Relaxed structures: Cmm2 V2MoO8(010) on Fd-3m Si(110)

3 cells of V2MoO8(010) on 2 of Si(110), with [001] along [1-10]; the film is strained by −0.9% and −4.0% in the plane and +1.2% along its normal. The learned potential PET-MAD placed the film on the substrate, for up to three pairs of terminations. DFT then relaxed up to 6 Å on each side of the interface, with the rest of the substrate held and the rest of the film rigid, and the same atoms of each slab alone.

The strained slab of Cmm2 V2MoO8(010) alone (9 Mo, 72 O and 18 V atoms), relaxed in r2SCAN+rVV10:
99
Lattice="3.8403 0 0 0 10.862 0 0 0 40.96" pbc="T T F"
O 0.048 1.799 6.695
O 3.818 5.451 6.705
O 3.824 9.061 6.672
O 1.902 3.618 6.904
O 1.994 0.003 7.009
O 1.839 7.242 7.007
V 0.304 3.411 7.151
V 0.233 7.049 7.187
V 3.6 10.66 7.178
O 0.133 3.448 8.886
O 3.821 7.072 8.924
O 0.031 10.658 8.91
O 3.812 1.698 10.787
O 2.059 3.513 10.772
Mo 0.355 3.571 10.783
O 0.051 5.309 10.798
O 1.84 7.122 10.788
Mo 3.546 7.194 10.793
O 3.811 8.941 10.818
Mo 0.31 10.818 10.779
O 2.015 10.759 10.773
O 0.055 3.442 12.655
O 0.055 7.062 12.655
O 0.055 10.683 12.655
O 1.953 0.02 14.429
V 0.362 3.391 14.398
O 1.953 3.641 14.429
V 0.362 7.011 14.398
O 1.953 7.261 14.429
V 0.362 10.632 14.398
O 0.079 1.681 14.839
O 0.079 5.302 14.839
O 0.079 8.923 14.839
O 0.085 3.498 16.424
O 0.085 7.119 16.424
O 0.085 10.739 16.424
O 1.946 1.776 16.846
O 1.946 5.396 16.846
O 1.946 9.017 16.846
V 0.361 1.58 16.858
V 0.361 5.201 16.858
V 0.361 8.821 16.858
O 0.062 1.631 18.606
O 0.062 5.251 18.606
O 0.062 8.872 18.606
Mo 0.297 1.559 20.486
O 2.001 1.68 20.484
O 3.773 3.446 20.49
Mo 0.297 5.179 20.486
O 2.001 5.301 20.484
O 3.773 7.067 20.49
Mo 0.297 8.8 20.486
O 2.001 8.921 20.484
O 3.773 10.688 20.49
O 0.055 1.631 22.371
O 0.055 5.252 22.371
O 0.055 8.872 22.371
V 0.362 1.58 24.114
O 1.953 1.83 24.144
V 0.362 5.201 24.114
O 1.953 5.451 24.144
V 0.362 8.822 24.114
O 1.953 9.072 24.144
O 0.079 3.492 24.555
O 0.079 7.112 24.555
O 0.079 10.733 24.555
O 0.085 1.688 26.14
O 0.085 5.308 26.14
O 0.085 8.929 26.14
V 0.361 3.39 26.573
O 1.946 3.586 26.561
V 0.361 7.011 26.573
O 1.946 7.207 26.561
V 0.361 10.632 26.573
O 1.946 10.827 26.561
O 0.062 3.441 28.321
O 0.062 7.062 28.321
O 0.062 10.682 28.321
O 3.757 1.658 30.203
Mo 0.284 3.494 30.204
O 1.986 3.474 30.211
O 3.757 5.279 30.203
Mo 0.284 7.115 30.204
O 1.986 7.095 30.211
O 3.757 8.899 30.203
Mo 0.284 10.736 30.204
O 1.986 10.715 30.211
O 0.057 3.452 32.099
O 0.057 7.073 32.099
O 0.057 10.693 32.099
V 0.201 3.403 33.835
V 0.201 7.024 33.835
V 0.201 10.644 33.835
O 1.799 3.561 34.098
O 1.799 7.182 34.098
O 1.799 10.803 34.098
O 3.746 1.774 34.255
O 3.746 5.395 34.255
O 3.746 9.016 34.255
